Relaxed surfaces of Fe2Mo3O12 (Ia-3d)

Miller indices refer to the conventional cell with roughly a = 12.7 Å. A slab's termination, or an adsorbate's site, needn't be the most stable one. Unless it was free, the lattice is the bulk crystal's, which may come from another functional.

A (100) slab (16 Fe, 24 Mo and 96 O atoms), relaxed in r2SCAN with the first 92 atoms held:
136
Lattice="12.7199 0 0 0 12.7199 0 0 0 29.95" pbc="T T F"
O 8.997 1.325 11.27
O 5.035 2.655 11.252
O 7.685 3.705 11.252
O 3.723 5.035 11.27
O 10.083 7.685 11.27
O 1.325 9.015 11.252
O 11.395 10.065 11.252
O 2.637 11.395 11.27
Mo 1.59 0 11.795
Mo 7.95 0 11.795
Fe 3.18 3.18 11.795
Fe 9.54 3.18 11.795
Mo 4.77 6.36 11.795
Mo 11.13 6.36 11.795
Fe 3.18 9.54 11.795
Fe 9.54 9.54 11.795
O 2.637 1.325 12.32
O 11.395 2.655 12.338
O 1.325 3.705 12.338
O 10.083 5.035 12.32
O 3.723 7.685 12.32
O 7.685 9.015 12.338
O 5.035 10.065 12.338
O 8.997 11.395 12.32
O 6.903 0.525 13.12
O 5.817 5.835 13.12
O 12.177 6.885 13.12
O 0.543 12.195 13.12
Mo 0 3.18 13.385
Mo 6.36 9.54 13.385
O 9.015 2.637 13.65
O 3.705 3.723 13.65
O 10.065 8.997 13.65
O 2.655 10.083 13.65
O 0.525 1.855 14.432
O 12.195 4.505 14.432
O 5.835 8.215 14.432
O 6.885 10.865 14.432
O 10.865 0.543 14.45
O 1.855 5.817 14.45
O 8.215 6.903 14.45
O 4.505 12.177 14.45
Fe 0 0 14.975
Fe 6.36 0 14.975
Mo 9.54 1.59 14.975
Mo 3.18 4.77 14.975
Fe 0 6.36 14.975
Fe 6.36 6.36 14.975
Mo 9.54 7.95 14.975
Mo 3.18 11.13 14.975
O 8.215 0.543 15.5
O 5.835 1.855 15.518
O 6.885 4.505 15.518
O 4.505 5.817 15.5
O 10.865 6.903 15.5
O 0.525 8.215 15.518
O 12.195 10.865 15.518
O 1.855 12.177 15.5
O 10.065 2.637 16.3
O 2.655 3.723 16.3
O 9.015 8.997 16.3
O 3.705 10.083 16.3
Mo 6.36 3.18 16.565
Mo 0 9.54 16.565
O 12.177 0.525 16.83
O 0.543 5.835 16.83
O 6.903 6.885 16.83
O 5.817 12.195 16.83
O 3.723 1.325 17.63
O 7.685 2.655 17.612
O 5.035 3.705 17.612
O 8.997 5.035 17.63
O 2.637 7.685 17.63
O 11.395 9.015 17.612
O 1.325 10.065 17.612
O 10.083 11.395 17.63
Mo 4.77 0 18.155
Mo 11.13 0 18.155
Fe 3.18 3.18 18.155
Fe 9.54 3.18 18.155
Mo 1.59 6.36 18.155
Mo 7.95 6.36 18.155
Fe 3.18 9.54 18.155
Fe 9.54 9.54 18.155
O 10.083 1.325 18.68
O 1.325 2.655 18.698
O 11.395 3.705 18.698
O 2.637 5.035 18.68
O 8.997 7.685 18.68
O 5.035 9.015 18.698
O 7.685 10.065 18.698
O 3.723 11.395 18.68
O 9.342 3.801 7.129
O 2.982 8.919 7.129
O 11.249 5.754 7.936
O 4.89 6.966 7.936
Mo 9.681 4.893 8.358
Mo 3.321 7.827 8.358
O 8.218 6.014 8.526
O 1.858 6.706 8.526
Fe 6.359 6.175 8.78
Fe -0.001 6.545 8.78
O 5.865 4.422 9.008
O 12.225 8.298 9.008
O 6.917 1.82 9.268
O 0.557 10.9 9.268
O 9.933 3.977 9.844
O 3.573 8.743 9.844
Mo 6.39 3.126 10.186
Mo 0.03 9.594 10.186
O 0.644 0.63 10.534
O 12.259 5.861 10.503
O 5.899 6.859 10.503
O 7.004 12.09 10.534
O 5.899 0.499 19.447
O 7.004 5.73 19.416
O 0.644 6.99 19.416
O 12.259 12.221 19.447
Mo 0.03 3.234 19.764
Mo 6.39 9.486 19.764
O 3.573 2.383 20.106
O 9.933 10.337 20.106
O 0.557 4.54 20.682
O 6.917 8.18 20.682
O 12.225 1.938 20.942
O 5.865 10.782 20.942
Fe -0.001 0.185 21.17
Fe 6.359 12.535 21.17
O 1.858 0.346 21.424
O 8.218 12.374 21.424
Mo 3.321 1.467 21.592
Mo 9.681 11.253 21.592
O 4.89 0.606 22.014
O 11.249 12.114 22.014
O 2.982 2.559 22.821
O 9.342 10.161 22.821

A (100) slab with OH added as an adsorbate (16 Fe, 1 H, 24 Mo and 97 O atoms, net moment 1 μB), relaxed in r2SCAN with the first 72 atoms held:
138
Lattice="12.7199 0 0 0 12.7199 0 0 0 29.95" pbc="T T F"
O 9.342 3.801 5.879
O 2.982 8.919 5.879
O 11.249 5.754 6.686
O 4.89 6.966 6.686
Mo 9.681 4.893 7.108
Mo 3.321 7.827 7.108
O 8.218 6.014 7.276
O 1.858 6.706 7.276
Fe 6.359 6.175 7.53
Fe -0.001 6.545 7.53
O 5.865 4.422 7.758
O 12.225 8.298 7.758
O 6.917 1.82 8.018
O 0.557 10.9 8.018
O 9.933 3.977 8.594
O 3.573 8.743 8.594
Mo 6.39 3.126 8.936
Mo 0.03 9.594 8.936
O 0.644 0.63 9.284
O 12.259 5.861 9.253
O 5.899 6.859 9.253
O 7.004 12.09 9.284
O 8.997 1.325 10.02
O 5.035 2.655 10.002
O 7.685 3.705 10.002
O 3.723 5.035 10.02
O 10.083 7.685 10.02
O 1.325 9.015 10.002
O 11.395 10.065 10.002
O 2.637 11.395 10.02
Mo 1.59 0 10.545
Mo 7.95 0 10.545
Fe 3.18 3.18 10.545
Fe 9.54 3.18 10.545
Mo 4.77 6.36 10.545
Mo 11.13 6.36 10.545
Fe 3.18 9.54 10.545
Fe 9.54 9.54 10.545
O 2.637 1.325 11.07
O 11.395 2.655 11.088
O 1.325 3.705 11.088
O 10.083 5.035 11.07
O 3.723 7.685 11.07
O 7.685 9.015 11.088
O 5.035 10.065 11.088
O 8.997 11.395 11.07
O 6.903 0.525 11.87
O 5.817 5.835 11.87
O 12.177 6.885 11.87
O 0.543 12.195 11.87
Mo 0 3.18 12.135
Mo 6.36 9.54 12.135
O 9.015 2.637 12.4
O 3.705 3.723 12.4
O 10.065 8.997 12.4
O 2.655 10.083 12.4
O 10.865 0.543 13.2
O 0.525 1.855 13.182
O 12.195 4.505 13.182
O 1.855 5.817 13.2
O 8.215 6.903 13.2
O 5.835 8.215 13.182
O 6.885 10.865 13.182
O 4.505 12.177 13.2
Fe 0 0 13.725
Fe 6.36 0 13.725
Mo 9.54 1.59 13.725
Mo 3.18 4.77 13.725
Fe 0 6.36 13.725
Fe 6.36 6.36 13.725
Mo 9.54 7.95 13.725
Mo 3.18 11.13 13.725
O 0.526 8.254 14.056
O 4.489 5.836 14.235
O 10.863 6.884 14.216
O 8.222 0.56 14.304
O 5.833 1.817 14.324
O 6.804 4.467 14.279
O 12.204 10.886 14.272
O 1.873 12.156 14.316
O 3.876 10.02 14.934
O 10.178 2.684 14.975
O 2.618 3.777 15.07
O 9.046 8.944 15.086
Mo 0.033 9.491 15.215
Mo 6.32 3.163 15.369
O 12.089 0.519 15.553
O 0.604 6.069 15.608
O 6.903 6.815 15.577
O 5.584 12.273 15.671
O 1.411 9.906 16.245
O 9.116 4.992 16.295
O 11.463 8.911 16.258
O 3.445 1.388 16.402
O 7.693 2.699 16.415
O 4.97 3.619 16.392
O 2.937 7.719 16.519
O 10.12 11.291 16.453
Fe 9.576 3.19 16.698
Fe 3.347 9.536 16.671
Mo 4.428 0.029 16.909
Mo 8.019 6.286 16.889
Mo 11.068 12.697 16.88
Fe 2.983 3.267 16.996
Mo 1.699 6.481 16.975
Fe 9.666 9.364 17.034
O 9.987 1.294 17.32
O 3.327 11.428 17.289
O 1.073 2.8 17.471
O 2.618 5.047 17.539
O 9.059 7.626 17.499
O 7.861 10.055 17.578
O 4.989 9.4 17.665
O 10.991 3.695 17.861
O 7.105 5.617 18.139
O 0.78 7.134 18.228
O 12.21 12.255 18.195
O 5.324 0.454 18.407
Mo 6.487 9.673 18.627
Mo 12.54 3.24 18.667
O 3.507 2.713 18.847
O 10.518 9.758 18.787
O 6.829 8.265 19.475
O 0.366 4.558 19.55
Fe 0.264 0.105 19.819
O 12.324 1.836 19.825
O 2.108 0.378 19.915
O 6.269 11.02 19.864
O 9.496 12.209 19.857
Fe 6.025 0.061 20.11
Mo 10.538 10.775 20.245
Mo 3.251 1.748 20.306
H 8.636 12.602 20.284
O 7.438 0.515 20.792
O 12.169 11.447 20.768
O 4.806 1.074 21.009
O 2.525 2.716 21.47
O 9.878 9.912 21.52

A (100) slab with OH added as an adsorbate (16 Fe, 1 H, 24 Mo and 97 O atoms, net moment 1 μB), relaxed in r2SCAN with the first 72 atoms held:
138
Lattice="12.7199 0 0 0 12.7199 0 0 0 29.95" pbc="T T F"
O 9.342 3.801 5.879
O 2.982 8.919 5.879
O 11.249 5.754 6.686
O 4.89 6.966 6.686
Mo 9.681 4.893 7.108
Mo 3.321 7.827 7.108
O 8.218 6.014 7.276
O 1.858 6.706 7.276
Fe 6.359 6.175 7.53
Fe -0.001 6.545 7.53
O 5.865 4.422 7.758
O 12.225 8.298 7.758
O 6.917 1.82 8.018
O 0.557 10.9 8.018
O 9.933 3.977 8.594
O 3.573 8.743 8.594
Mo 6.39 3.126 8.936
Mo 0.03 9.594 8.936
O 0.644 0.63 9.284
O 12.259 5.861 9.253
O 5.899 6.859 9.253
O 7.004 12.09 9.284
O 8.997 1.325 10.02
O 5.035 2.655 10.002
O 7.685 3.705 10.002
O 3.723 5.035 10.02
O 10.083 7.685 10.02
O 1.325 9.015 10.002
O 11.395 10.065 10.002
O 2.637 11.395 10.02
Mo 1.59 0 10.545
Mo 7.95 0 10.545
Fe 3.18 3.18 10.545
Fe 9.54 3.18 10.545
Mo 4.77 6.36 10.545
Mo 11.13 6.36 10.545
Fe 3.18 9.54 10.545
Fe 9.54 9.54 10.545
O 2.637 1.325 11.07
O 11.395 2.655 11.088
O 1.325 3.705 11.088
O 10.083 5.035 11.07
O 3.723 7.685 11.07
O 7.685 9.015 11.088
O 5.035 10.065 11.088
O 8.997 11.395 11.07
O 6.903 0.525 11.87
O 5.817 5.835 11.87
O 12.177 6.885 11.87
O 0.543 12.195 11.87
Mo 0 3.18 12.135
Mo 6.36 9.54 12.135
O 9.015 2.637 12.4
O 3.705 3.723 12.4
O 10.065 8.997 12.4
O 2.655 10.083 12.4
O 10.865 0.543 13.2
O 0.525 1.855 13.182
O 12.195 4.505 13.182
O 1.855 5.817 13.2
O 8.215 6.903 13.2
O 5.835 8.215 13.182
O 6.885 10.865 13.182
O 4.505 12.177 13.2
Fe 0 0 13.725
Fe 6.36 0 13.725
Mo 9.54 1.59 13.725
Mo 3.18 4.77 13.725
Fe 0 6.36 13.725
Fe 6.36 6.36 13.725
Mo 9.54 7.95 13.725
Mo 3.18 11.13 13.725
O 5.694 1.837 14.127
O 8.225 0.535 14.237
O 6.837 4.445 14.169
O 10.864 6.885 14.218
O 0.513 8.298 14.164
O 4.499 5.82 14.261
O 12.194 10.973 14.341
O 1.862 12.172 14.292
O 10.045 2.695 15.034
O 2.615 3.719 15.007
O 3.839 10.057 14.99
O 9.045 8.981 15.061
Mo 6.252 3.127 15.194
Mo 0.058 9.578 15.292
O 0.562 5.986 15.582
O 6.935 6.699 15.562
O 5.75 12.251 15.58
O 11.699 0.418 15.932
O 7.567 2.427 16.126
O 3.522 1.3 16.259
O 4.971 3.617 16.325
O 11.479 9.001 16.307
O 1.437 10.029 16.314
O 2.707 7.75 16.622
O 9.837 11.23 16.692
Mo 4.62 0.058 16.838
Fe 9.334 3.035 16.785
Fe 3.349 9.535 16.761
Fe 3.085 3.204 16.888
O 1.104 2.72 17.019
Mo 1.611 6.373 16.995
Fe 9.597 9.201 17.045
Mo 7.837 6.338 17.063
O 9.336 7.29 17.108
O 8.354 4.615 17.2
Mo 10.726 12.613 17.27
O 3.628 11.421 17.42
O 9.582 1.256 17.469
O 11.031 3.62 17.519
O 2.628 4.962 17.453
O 4.833 9.038 17.831
O 7.845 9.467 17.814
O 5.587 0.817 18.113
O 12.235 11.456 18.067
Mo 12.504 2.844 18.172
O 0.624 6.791 18.297
O 6.817 6.822 18.338
O 12.056 1.098 18.716
O 3.338 2.562 18.762
O 10.463 9.319 18.836
Mo 6.331 9.405 18.801
O 6.092 11.112 19.333
O 9.957 12.067 19.335
Fe 0.278 12.318 19.339
O 0.349 3.689 19.509
Fe 6.156 0.175 19.835
O 1.771 0.374 19.93
H 8.544 0.417 20.049
Mo 10.693 10.604 20.03
Mo 3.095 1.642 20.255
O 6.444 8.583 20.262
O 7.72 0.836 20.35
O 12.459 11.17 20.569
O 4.61 0.816 20.743
O 9.861 10.193 21.429
O 2.631 2.668 21.497

A (100) slab with OH added as an adsorbate (16 Fe, 1 H, 24 Mo and 97 O atoms, net moment 1 μB), relaxed in r2SCAN with the first 72 atoms held:
138
Lattice="12.7199 0 0 0 12.7199 0 0 0 29.95" pbc="T T F"
O 9.342 3.801 5.879
O 2.982 8.919 5.879
O 11.249 5.754 6.686
O 4.89 6.966 6.686
Mo 9.681 4.893 7.108
Mo 3.321 7.827 7.108
O 8.218 6.014 7.276
O 1.858 6.706 7.276
Fe 6.359 6.175 7.53
Fe -0.001 6.545 7.53
O 5.865 4.422 7.758
O 12.225 8.298 7.758
O 6.917 1.82 8.018
O 0.557 10.9 8.018
O 9.933 3.977 8.594
O 3.573 8.743 8.594
Mo 6.39 3.126 8.936
Mo 0.03 9.594 8.936
O 0.644 0.63 9.284
O 12.259 5.861 9.253
O 5.899 6.859 9.253
O 7.004 12.09 9.284
O 8.997 1.325 10.02
O 5.035 2.655 10.002
O 7.685 3.705 10.002
O 3.723 5.035 10.02
O 10.083 7.685 10.02
O 1.325 9.015 10.002
O 11.395 10.065 10.002
O 2.637 11.395 10.02
Mo 1.59 0 10.545
Mo 7.95 0 10.545
Fe 3.18 3.18 10.545
Fe 9.54 3.18 10.545
Mo 4.77 6.36 10.545
Mo 11.13 6.36 10.545
Fe 3.18 9.54 10.545
Fe 9.54 9.54 10.545
O 2.637 1.325 11.07
O 11.395 2.655 11.088
O 1.325 3.705 11.088
O 10.083 5.035 11.07
O 3.723 7.685 11.07
O 7.685 9.015 11.088
O 5.035 10.065 11.088
O 8.997 11.395 11.07
O 6.903 0.525 11.87
O 5.817 5.835 11.87
O 12.177 6.885 11.87
O 0.543 12.195 11.87
Mo 0 3.18 12.135
Mo 6.36 9.54 12.135
O 9.015 2.637 12.4
O 3.705 3.723 12.4
O 10.065 8.997 12.4
O 2.655 10.083 12.4
O 10.865 0.543 13.2
O 0.525 1.855 13.182
O 12.195 4.505 13.182
O 1.855 5.817 13.2
O 8.215 6.903 13.2
O 5.835 8.215 13.182
O 6.885 10.865 13.182
O 4.505 12.177 13.2
Fe 0 0 13.725
Fe 6.36 0 13.725
Mo 9.54 1.59 13.725
Mo 3.18 4.77 13.725
Fe 0 6.36 13.725
Fe 6.36 6.36 13.725
Mo 9.54 7.95 13.725
Mo 3.18 11.13 13.725
O 4.497 5.828 14.235
O 10.849 6.884 14.232
O 8.228 0.564 14.302
O 6.811 4.48 14.295
O 0.43 8.228 14.316
O 1.87 12.153 14.307
O 5.867 1.829 14.384
O 12.224 10.887 14.387
O 10.181 2.684 14.977
O 3.826 10.026 14.966
O 2.663 3.735 15.053
O 9.018 8.98 15.056
Mo 6.353 3.186 15.406
Mo 12.691 9.532 15.42
O 12.084 0.548 15.546
O 0.526 5.852 15.578
O 6.941 6.819 15.586
O 5.732 12.168 15.551
O 2.767 7.624 16.228
O 9.199 5.068 16.318
O 3.599 1.284 16.372
O 7.75 2.756 16.434
O 5.001 3.609 16.449
O 1.378 9.958 16.444
O 9.965 11.404 16.36
O 11.345 9.115 16.463
Fe 3.236 9.424 16.649
Fe 9.631 3.244 16.692
Mo 1.67 6.354 16.872
Mo 8.079 6.352 16.9
Mo 4.674 12.702 16.853
Mo 11.05 12.705 16.862
Fe 3.047 3.187 16.974
Fe 9.345 9.577 16.99
O 1.115 2.732 17.327
O 7.394 9.941 17.346
O 10.052 1.339 17.398
O 3.702 11.331 17.378
O 2.671 4.978 17.485
O 9.038 7.767 17.505
O 4.659 8.835 17.746
O 11.091 3.747 17.793
O 7.185 5.647 18.144
O 0.794 7.069 18.126
O 12.17 12.187 18.145
O 5.758 0.519 18.184
Mo 6.172 9.41 18.537
Mo 12.623 3.179 18.552
O 3.406 2.467 18.84
O 9.615 10.464 18.861
O 6.815 8.154 19.446
O 0.524 4.439 19.472
O 12.35 1.769 19.686
O 5.765 10.758 19.696
Fe 6.123 12.552 19.899
O 1.757 0.317 19.977
Fe 12.639 12.711 19.971
O 7.951 12.512 20.232
Mo 3.128 1.496 20.292
Mo 9.444 11.454 20.317
H 1.213 10.92 20.512
O 0.266 11.099 20.6
O 10.913 12.517 20.561
O 4.669 0.633 20.76
O 2.687 2.519 21.547
O 9.277 10.427 21.635

A (100) slab (16 Fe, 24 Mo and 96 O atoms), relaxed in r2SCAN with the first 72 atoms held:
136
Lattice="12.7199 0 0 0 12.7199 0 0 0 29.95" pbc="T T F"
O 9.342 3.801 5.879
O 2.982 8.919 5.879
O 11.249 5.754 6.686
O 4.89 6.966 6.686
Mo 9.681 4.893 7.108
Mo 3.321 7.827 7.108
O 8.218 6.014 7.276
O 1.858 6.706 7.276
Fe 6.359 6.175 7.53
Fe -0.001 6.545 7.53
O 5.865 4.422 7.758
O 12.225 8.298 7.758
O 6.917 1.82 8.018
O 0.557 10.9 8.018
O 9.933 3.977 8.594
O 3.573 8.743 8.594
Mo 6.39 3.126 8.936
Mo 0.03 9.594 8.936
O 0.644 0.63 9.284
O 12.259 5.861 9.253
O 5.899 6.859 9.253
O 7.004 12.09 9.284
O 8.997 1.325 10.02
O 5.035 2.655 10.002
O 7.685 3.705 10.002
O 3.723 5.035 10.02
O 10.083 7.685 10.02
O 1.325 9.015 10.002
O 11.395 10.065 10.002
O 2.637 11.395 10.02
Mo 1.59 0 10.545
Mo 7.95 0 10.545
Fe 3.18 3.18 10.545
Fe 9.54 3.18 10.545
Mo 4.77 6.36 10.545
Mo 11.13 6.36 10.545
Fe 3.18 9.54 10.545
Fe 9.54 9.54 10.545
O 2.637 1.325 11.07
O 11.395 2.655 11.088
O 1.325 3.705 11.088
O 10.083 5.035 11.07
O 3.723 7.685 11.07
O 7.685 9.015 11.088
O 5.035 10.065 11.088
O 8.997 11.395 11.07
O 6.903 0.525 11.87
O 5.817 5.835 11.87
O 12.177 6.885 11.87
O 0.543 12.195 11.87
Mo 0 3.18 12.135
Mo 6.36 9.54 12.135
O 9.015 2.637 12.4
O 3.705 3.723 12.4
O 10.065 8.997 12.4
O 2.655 10.083 12.4
O 10.865 0.543 13.2
O 0.525 1.855 13.182
O 12.195 4.505 13.182
O 1.855 5.817 13.2
O 8.215 6.903 13.2
O 5.835 8.215 13.182
O 6.885 10.865 13.182
O 4.505 12.177 13.2
Fe 0 0 13.725
Fe 6.36 0 13.725
Mo 9.54 1.59 13.725
Mo 3.18 4.77 13.725
Fe 0 6.36 13.725
Fe 6.36 6.36 13.725
Mo 9.54 7.95 13.725
Mo 3.18 11.13 13.725
O 4.494 5.832 14.23
O 10.853 6.886 14.229
O 8.229 0.565 14.305
O 6.792 4.489 14.316
O 0.428 8.234 14.315
O 1.868 12.153 14.306
O 5.869 1.831 14.391
O 12.225 10.892 14.397
O 10.188 2.688 14.969
O 3.832 10.033 14.967
O 2.668 3.739 15.058
O 9.032 8.979 15.06
Mo 6.339 3.187 15.422
Mo 12.697 9.533 15.424
O 12.092 0.553 15.55
O 0.551 5.87 15.586
O 6.911 6.855 15.584
O 5.733 12.17 15.55
O 9.17 5.099 16.207
O 2.82 7.619 16.192
O 3.607 1.283 16.367
O 7.747 2.765 16.442
O 1.39 9.951 16.44
O 9.974 11.435 16.382
O 4.99 3.591 16.471
O 11.352 9.125 16.477
Fe 9.61 3.292 16.655
Fe 3.251 9.425 16.652
Mo 11.055 0.013 16.867
Mo 1.718 6.369 16.863
Mo 8.069 6.356 16.867
Mo 4.689 12.711 16.863
Fe 3.009 3.165 17.001
Fe 9.37 9.557 17.009
O 1.061 2.8 17.324
O 7.422 9.93 17.331
O 10.081 1.381 17.39
O 3.718 11.34 17.384
O 2.699 4.979 17.493
O 9.052 7.744 17.498
O 11.033 3.872 17.747
O 4.675 8.849 17.747
O 7.207 5.599 18.105
O 0.868 7.139 18.101
O 5.803 0.512 18.18
O 12.177 12.221 18.18
Mo 12.567 3.333 18.522
Mo 6.203 9.4 18.526
O 3.3 2.32 18.846
O 9.661 10.39 18.861
O 0.482 4.621 19.393
O 6.838 8.121 19.41
O 12.228 1.99 19.704
O 5.848 10.747 19.698
Fe 12.572 0.191 19.891
Fe 6.208 12.543 19.89
O 1.701 0.247 20.231
O 8.058 12.482 20.216
Mo 3.127 1.399 20.353
Mo 9.485 11.332 20.354
O 4.71 0.561 20.737
O 11.065 12.177 20.727
O 2.802 2.486 21.59
O 9.161 10.265 21.609

A (100) slab (16 Fe, 24 Mo and 96 O atoms), relaxed in HSE06+D4 with the first 72 atoms held:
136
Lattice="12.7199 0 0 0 12.7199 0 0 0 29.95" pbc="T T F"
O 9.342 3.801 5.879
O 2.982 8.919 5.879
O 11.249 5.754 6.686
O 4.89 6.966 6.686
Mo 9.681 4.893 7.108
Mo 3.321 7.827 7.108
O 8.218 6.014 7.276
O 1.858 6.706 7.276
Fe 6.359 6.175 7.53
Fe -0.001 6.545 7.53
O 5.865 4.422 7.758
O 12.225 8.298 7.758
O 6.917 1.82 8.018
O 0.557 10.9 8.018
O 9.933 3.977 8.594
O 3.573 8.743 8.594
Mo 6.39 3.126 8.936
Mo 0.03 9.594 8.936
O 0.644 0.63 9.284
O 12.259 5.861 9.253
O 5.899 6.859 9.253
O 7.004 12.09 9.284
O 8.997 1.325 10.02
O 5.035 2.655 10.002
O 7.685 3.705 10.002
O 3.723 5.035 10.02
O 10.083 7.685 10.02
O 1.325 9.015 10.002
O 11.395 10.065 10.002
O 2.637 11.395 10.02
Mo 1.59 0 10.545
Mo 7.95 0 10.545
Fe 3.18 3.18 10.545
Fe 9.54 3.18 10.545
Mo 4.77 6.36 10.545
Mo 11.13 6.36 10.545
Fe 3.18 9.54 10.545
Fe 9.54 9.54 10.545
O 2.637 1.325 11.07
O 11.395 2.655 11.088
O 1.325 3.705 11.088
O 10.083 5.035 11.07
O 3.723 7.685 11.07
O 7.685 9.015 11.088
O 5.035 10.065 11.088
O 8.997 11.395 11.07
O 6.903 0.525 11.87
O 5.817 5.835 11.87
O 12.177 6.885 11.87
O 0.543 12.195 11.87
Mo 0 3.18 12.135
Mo 6.36 9.54 12.135
O 9.015 2.637 12.4
O 3.705 3.723 12.4
O 10.065 8.997 12.4
O 2.655 10.083 12.4
O 10.865 0.543 13.2
O 0.525 1.855 13.182
O 12.195 4.505 13.182
O 1.855 5.817 13.2
O 8.215 6.903 13.2
O 5.835 8.215 13.182
O 6.885 10.865 13.182
O 4.505 12.177 13.2
Fe 0 0 13.725
Fe 6.36 0 13.725
Mo 9.54 1.59 13.725
Mo 3.18 4.77 13.725
Fe 0 6.36 13.725
Fe 6.36 6.36 13.725
Mo 9.54 7.95 13.725
Mo 3.18 11.13 13.725
O 4.48 5.821 14.223
O 10.84 6.899 14.223
O 8.244 0.578 14.301
O 6.772 4.48 14.307
O 0.412 8.24 14.307
O 1.884 12.142 14.301
O 5.892 1.834 14.396
O 12.252 10.886 14.396
O 10.175 2.683 14.953
O 2.671 3.736 15.032
O 9.031 8.984 15.032
O 3.815 10.037 14.953
Mo 6.339 3.189 15.407
Mo 12.699 9.531 15.407
O 12.081 0.552 15.541
O 5.721 12.168 15.541
O 0.564 5.886 15.588
O 6.924 6.834 15.588
O 9.185 5.111 16.192
O 2.825 7.609 16.192
O 3.604 1.277 16.327
O 9.964 11.443 16.327
O 7.738 2.789 16.426
O 4.995 3.577 16.44
O 11.355 9.143 16.44
O 1.378 9.931 16.426
Fe 9.601 3.302 16.636
Fe 3.241 9.418 16.636
Mo 11.034 0.002 16.826
Mo 4.674 12.718 16.826
Mo 1.731 6.363 16.851
Mo 8.091 6.357 16.851
Fe 2.999 3.157 16.963
Fe 9.359 9.563 16.963
O 1.051 2.809 17.278
O 7.411 9.91 17.278
O 10.066 1.35 17.351
O 3.706 11.37 17.351
O 2.701 4.974 17.453
O 9.061 7.746 17.453
O 11.034 3.841 17.725
O 4.674 8.879 17.725
O 5.783 0.53 18.123
O 7.258 5.609 18.093
O 0.898 7.111 18.093
O 12.143 12.19 18.123
Mo 12.569 3.315 18.477
Mo 6.209 9.405 18.477
O 3.27 2.284 18.805
O 9.63 10.435 18.805
O 0.466 4.579 19.364
O 6.826 8.14 19.364
O 12.25 1.957 19.623
O 5.89 10.763 19.623
Fe 12.573 0.156 19.825
Fe 6.213 12.564 19.825
O 1.704 0.201 20.158
O 8.064 12.518 20.158
Mo 3.11 1.36 20.291
Mo 9.47 11.36 20.291
O 4.693 0.548 20.667
O 11.053 12.172 20.667
O 2.773 2.425 21.523
O 9.133 10.295 21.523

A (100) slab with OH added as an adsorbate (16 Fe, 1 H, 24 Mo and 97 O atoms, net moment 1 μB), relaxed in HSE06+D4 with the first 72 atoms held:
138
Lattice="12.7199 0 0 0 12.7199 0 0 0 29.95" pbc="T T F"
O 9.342 3.801 5.879
O 2.982 8.919 5.879
O 11.249 5.754 6.686
O 4.89 6.966 6.686
Mo 9.681 4.893 7.108
Mo 3.321 7.827 7.108
O 8.218 6.014 7.276
O 1.858 6.706 7.276
Fe 6.359 6.175 7.53
Fe -0.001 6.545 7.53
O 5.865 4.422 7.758
O 12.225 8.298 7.758
O 6.917 1.82 8.018
O 0.557 10.9 8.018
O 9.933 3.977 8.594
O 3.573 8.743 8.594
Mo 6.39 3.126 8.936
Mo 0.03 9.594 8.936
O 0.644 0.63 9.284
O 12.259 5.861 9.253
O 5.899 6.859 9.253
O 7.004 12.09 9.284
O 8.997 1.325 10.02
O 5.035 2.655 10.002
O 7.685 3.705 10.002
O 3.723 5.035 10.02
O 10.083 7.685 10.02
O 1.325 9.015 10.002
O 11.395 10.065 10.002
O 2.637 11.395 10.02
Mo 1.59 0 10.545
Mo 7.95 0 10.545
Fe 3.18 3.18 10.545
Fe 9.54 3.18 10.545
Mo 4.77 6.36 10.545
Mo 11.13 6.36 10.545
Fe 3.18 9.54 10.545
Fe 9.54 9.54 10.545
O 2.637 1.325 11.07
O 11.395 2.655 11.088
O 1.325 3.705 11.088
O 10.083 5.035 11.07
O 3.723 7.685 11.07
O 7.685 9.015 11.088
O 5.035 10.065 11.088
O 8.997 11.395 11.07
O 6.903 0.525 11.87
O 5.817 5.835 11.87
O 12.177 6.885 11.87
O 0.543 12.195 11.87
Mo 0 3.18 12.135
Mo 6.36 9.54 12.135
O 9.015 2.637 12.4
O 3.705 3.723 12.4
O 10.065 8.997 12.4
O 2.655 10.083 12.4
O 10.865 0.543 13.2
O 0.525 1.855 13.182
O 12.195 4.505 13.182
O 1.855 5.817 13.2
O 8.215 6.903 13.2
O 5.835 8.215 13.182
O 6.885 10.865 13.182
O 4.505 12.177 13.2
Fe 0 0 13.725
Fe 6.36 0 13.725
Mo 9.54 1.59 13.725
Mo 3.18 4.77 13.725
Fe 0 6.36 13.725
Fe 6.36 6.36 13.725
Mo 9.54 7.95 13.725
Mo 3.18 11.13 13.725
O 4.483 5.815 14.229
O 10.835 6.897 14.225
O 8.243 0.577 14.298
O 6.787 4.474 14.295
O 0.41 8.237 14.312
O 1.886 12.141 14.304
O 5.887 1.833 14.382
O 12.25 10.885 14.391
O 3.817 10.029 14.946
O 10.167 2.684 14.957
O 2.662 3.729 15.022
O 9.02 8.984 15.029
Mo 6.347 3.184 15.392
Mo 12.693 9.531 15.408
O 12.07 0.551 15.532
O 5.723 12.171 15.539
O 0.537 5.868 15.581
O 6.951 6.81 15.586
O 2.782 7.606 16.204
O 3.588 1.269 16.326
O 9.198 5.08 16.301
O 9.959 11.415 16.308
O 7.735 2.775 16.416
O 4.998 3.585 16.418
O 11.349 9.137 16.434
O 1.373 9.932 16.425
Fe 3.232 9.406 16.622
Fe 9.615 3.255 16.667
Mo 4.656 12.707 16.813
Mo 11.03 12.701 16.817
Fe 3.031 3.174 16.932
Mo 1.69 6.351 16.852
Mo 8.091 6.356 16.881
Fe 9.339 9.582 16.951
O 1.097 2.734 17.27
O 7.391 9.938 17.296
O 3.694 11.353 17.337
O 10.037 1.315 17.351
O 2.673 4.972 17.439
O 9.042 7.769 17.46
O 4.669 8.857 17.709
O 11.085 3.723 17.757
O 5.733 0.539 18.122
O 7.214 5.666 18.124
O 0.844 7.062 18.106
O 12.144 12.175 18.082
Mo 12.617 3.166 18.489
Mo 6.179 9.423 18.481
O 3.376 2.435 18.791
O 9.594 10.503 18.808
O 0.506 4.409 19.41
O 6.809 8.188 19.398
O 12.356 1.754 19.603
O 5.789 10.778 19.614
Fe 6.13 12.572 19.828
O 1.753 0.3 19.911
Fe 12.637 12.701 19.886
Mo 3.116 1.47 20.228
Mo 9.437 11.49 20.248
O 7.958 12.548 20.158
H 1.218 10.949 20.464
O 0.265 11.101 20.516
O 10.912 12.523 20.488
O 4.654 0.625 20.686
O 2.677 2.479 21.475
O 9.264 10.475 21.554
